Relaxed structures: P42/nmc ZrO2(001) on Fm-3m LiCl(100)

1 cell of ZrO2(001) on 1 of LiCl(100), with [010] along [011]; the film is strained by −0.1% and −0.1% in the plane and +0.2% along its normal. The learned potential PET-MAD placed the film on the substrate, for up to three pairs of terminations. DFT then relaxed up to 6 Å on each side of the interface, with the rest of the substrate held and the rest of the film rigid, and the same atoms of each slab alone.

The interface (8 Cl, 8 Li, 14 O and 7 Zr atoms), relaxed in r2SCAN+rVV10:
37
Lattice="3.5939 0 0 0 3.5939 0 0 0 50.4" pbc="T T F"
Cl 0.003 3.591 6.577
Li 1.8 1.8 6.753
Li 0.009 0.006 9.118
Cl 1.797 1.795 9.184
Cl 0 0 11.703
Li 1.797 1.797 11.703
Li 0 0 14.244
Cl 1.797 1.797 14.244
Cl 0 0 16.785
Li 1.797 1.797 16.785
Li 0 0 19.326
Cl 1.797 1.797 19.326
Cl 0.003 0.009 21.853
Li 1.799 1.807 21.871
Li 0.004 0.017 24.349
Cl 1.805 1.814 24.428
O 0.018 0.02 26.238
Zr 0.032 1.814 27.154
O 1.829 1.832 28.1
O 0.035 0.043 28.815
Zr 1.83 0.044 29.794
O 1.841 1.84 30.8
O 0.048 0.042 31.393
Zr 0.053 1.839 32.41
O 1.85 1.84 33.45
O 0.054 0.043 33.975
Zr 1.85 0.041 35.016
O 1.849 1.839 36.057
O 0.05 0.041 36.58
Zr 0.053 1.839 37.62
O 1.85 1.842 38.629
O 0.052 0.043 39.235
Zr 1.846 0.036 40.241
O 1.864 1.835 41.212
O 0.072 0.035 41.945
Zr 0.074 1.833 42.882
O 1.87 1.836 43.83

The strained slab of P42/nmc ZrO2(001) alone (14 O and 7 Zr atoms), relaxed in r2SCAN+rVV10:
21
Lattice="3.5939 0 0 0 3.5939 0 0 0 30.72" pbc="T T F"
O 0.062 0.05 6.553
Zr 0.062 1.847 7.494
O 1.859 1.847 8.431
O 0.062 0.05 9.162
Zr 1.859 0.046 10.137
O 1.856 1.844 11.141
O 0.059 0.046 11.741
Zr 0.063 1.843 12.755
O 1.86 1.843 13.795
O 0.064 0.046 14.32
Zr 1.86 0.045 15.361
O 1.859 1.842 16.402
O 0.06 0.045 16.925
Zr 0.063 1.843 17.965
O 1.86 1.845 18.974
O 0.062 0.046 19.58
Zr 1.857 0.04 20.586
O 1.874 1.838 21.557
O 0.083 0.039 22.29
Zr 0.084 1.836 23.227
O 1.881 1.84 24.175
